Relaxed surfaces of S7C5Sc12 (P2/m)

Miller indices refer to the conventional cell with roughly a = 6.0 Å, b = 10.5 Å, c = 6.3 Å, beta = 108.8°. A slab's termination, or an adsorbate's site, needn't be the most stable one. Unless it was free, the lattice is the bulk crystal's, which may come from another functional.

A (10-1) slab (15 C, 21 S and 36 Sc atoms), relaxed in r2SCAN with the first 24 atoms held:
72
Lattice="7.1547 0 0 0 10.4956 0 0 0 27.7122" pbc="T T F"
Sc 1.835 0 12.461
Sc 1.743 3.318 12.45
Sc 1.743 7.177 12.45
C 3.404 1.75 12.613
S 6.982 1.683 12.613
S 3.404 5.248 12.613
S 6.982 5.248 12.613
C 3.404 8.746 12.613
S 6.982 8.813 12.613
Sc 4.974 0 12.764
Sc 5.066 3.318 12.775
Sc 5.066 7.177 12.775
Sc 3.514 1.717 14.963
Sc 3.514 8.779 14.963
S 1.529 0 15.113
C 5.107 0 15.113
S 1.529 3.502 15.113
C 5.107 3.501 15.113
Sc 3.566 5.248 15.143
Sc 6.647 5.248 15.082
S 1.529 6.994 15.113
C 5.107 6.995 15.113
Sc 6.699 1.717 15.262
Sc 6.699 8.779 15.262
S 3.538 1.683 7.4
S 3.518 5.248 7.418
S 7.106 5.248 7.36
S 3.538 8.813 7.4
Sc 5.624 0 7.681
Sc 5.499 3.257 7.665
Sc 5.499 7.239 7.665
C 7.095 1.736 7.784
C 7.095 8.76 7.784
Sc 1.544 0 7.877
Sc 1.63 3.33 7.857
Sc 1.63 7.166 7.857
Sc 0.115 1.72 10.033
Sc 3.23 5.248 10.023
Sc 0.115 8.776 10.033
C 1.718 0 10.116
S 5.246 0 10.141
C 1.695 3.508 10.082
S 5.26 3.509 10.12
Sc 0.149 5.248 10.112
C 1.695 6.987 10.082
S 5.26 6.987 10.12
Sc 3.284 1.717 10.258
Sc 3.284 8.779 10.258
Sc 5.24 0 17.464
Sc 5.152 3.33 17.456
Sc 5.152 7.166 17.456
S 3.249 1.683 17.611
C 6.794 1.75 17.616
S 3.275 5.248 17.636
S 6.799 5.248 17.64
C 6.794 8.746 17.616
S 3.249 8.812 17.611
Sc 1.217 0 17.714
Sc 1.328 3.347 17.74
Sc 1.328 7.148 17.74
Sc 6.924 1.733 19.885
Sc 6.924 8.763 19.885
C 1.39 0 19.957
C 1.404 3.515 19.958
C 1.404 6.98 19.958
Sc 2.883 1.717 20.111
Sc 2.944 5.248 20.081
Sc 7.053 5.248 20.14
Sc 2.883 8.779 20.111
S 4.948 0 20.303
S 4.979 3.496 20.29
S 4.979 7 20.29

A (131) slab (25 C, 35 S and 60 Sc atoms), relaxed in r2SCAN:
120
Lattice="10.0063 0 0 4.6322 15.0066 0 0 0 25.33" pbc="T T F"
S 4.796 1.426 7.448
S 9.789 1.431 7.4
S 4.511 11.365 7.434
S 7.225 3.937 7.503
S 9.661 6.468 7.479
S 12.086 8.92 7.491
S 6.979 13.903 7.472
Sc 9.631 13.664 7.642
Sc 2.327 1.771 7.693
Sc 4.571 4.216 7.719
Sc 6.957 6.629 7.731
Sc 9.347 9.084 7.67
Sc 11.805 11.519 7.744
Sc 14.187 13.86 7.658
C 2.253 3.946 7.836
C 7.102 8.914 7.835
C 9.538 11.417 7.815
C 11.97 13.874 7.802
Sc 7.256 1.271 7.912
Sc 9.906 3.994 7.918
Sc 2.316 6.331 7.93
C 4.669 6.436 7.853
Sc 4.732 8.746 7.895
Sc 7.166 11.27 7.882
Sc 9.393 11.355 10.036
S 2.328 1.377 10.149
C 7.326 1.398 10.127
Sc 9.659 1.6 10.139
C 9.757 3.889 10.136
Sc 2.117 4.061 10.096
Sc 4.545 6.537 10.091
S 9.65 8.825 10.141
Sc 6.97 9.007 10.076
Sc 4.726 11.174 10.109
S 4.507 13.892 10.145
S 9.495 13.909 10.131
Sc 12.01 14.075 10.056
S 4.787 3.926 10.198
C 2.184 6.402 10.185
S 7.221 6.377 10.201
C 4.618 8.896 10.177
C 7.057 11.401 10.156
S 12.081 11.367 10.206
Sc 7.422 3.775 10.287
Sc 9.858 6.237 10.304
Sc 12.291 8.723 10.287
Sc 6.995 13.708 10.282
Sc 4.992 1.432 10.353
Sc 7.228 1.509 12.532
Sc 9.648 3.981 12.516
Sc 2.086 6.454 12.528
Sc 4.509 8.804 12.486
Sc 7.139 11.542 12.485
C 7.068 13.844 12.645
C 4.881 1.338 12.654
S 9.883 1.379 12.654
S 2.316 3.833 12.665
C 7.319 3.833 12.665
S 4.755 6.287 12.676
C 9.758 6.328 12.676
Sc 9.866 8.61 12.655
S 7.193 8.839 12.676
C 12.203 8.829 12.685
S 4.632 11.336 12.665
S 9.635 11.336 12.665
S 12.078 13.834 12.654
Sc 9.405 14.062 12.675
Sc 2.546 1.212 12.802
Sc 4.99 3.685 12.814
Sc 7.411 6.157 12.798
Sc 12.132 11.13 12.845
Sc 4.756 13.868 12.844
Sc 4.78 1.429 15.026
Sc 7.216 3.891 15.043
Sc 9.647 6.234 14.977
Sc 12.275 8.964 15.048
Sc 6.979 13.95 15.043
C 2.448 1.264 15.145
S 7.418 1.289 15.129
S 9.852 3.74 15.132
S 7.189 11.306 15.124
Sc 10.093 1.129 15.239
Sc 2.515 3.605 15.234
C 4.881 3.777 15.194
Sc 4.979 6.066 15.192
S 2.305 6.289 15.181
C 7.313 6.268 15.203
S 4.758 8.781 15.185
S 9.776 8.764 15.199
C 12.214 11.271 15.174
Sc 4.538 11.499 15.221
C 4.647 13.777 15.153
S 9.621 13.847 15.189
Sc 7.261 8.597 15.274
Sc 9.878 11.317 15.294
Sc 12.301 13.666 15.254
Sc 2.317 1.335 17.4
Sc 4.732 3.672 17.413
Sc 7.382 6.395 17.418
Sc 12.105 11.402 17.448
Sc 4.533 13.926 17.435
C 9.97 1.23 17.477
C 2.379 3.72 17.494
C 7.3 8.798 17.528
C 9.732 11.256 17.515
C 12.169 13.758 17.495
Sc 7.682 1.037 17.599
Sc 10.068 3.45 17.611
Sc 2.305 5.895 17.637
Sc 7.466 11.154 17.586
Sc 5.084 8.812 17.672
Sc 9.64 9.009 17.688
Sc 9.924 13.589 17.66
S 7.413 3.729 17.828
S 7.185 13.753 17.839
S 4.977 1.198 17.851
S 4.849 6.235 17.93
S 9.842 6.24 17.882
S 12.292 8.77 17.858
S 4.754 11.308 17.896
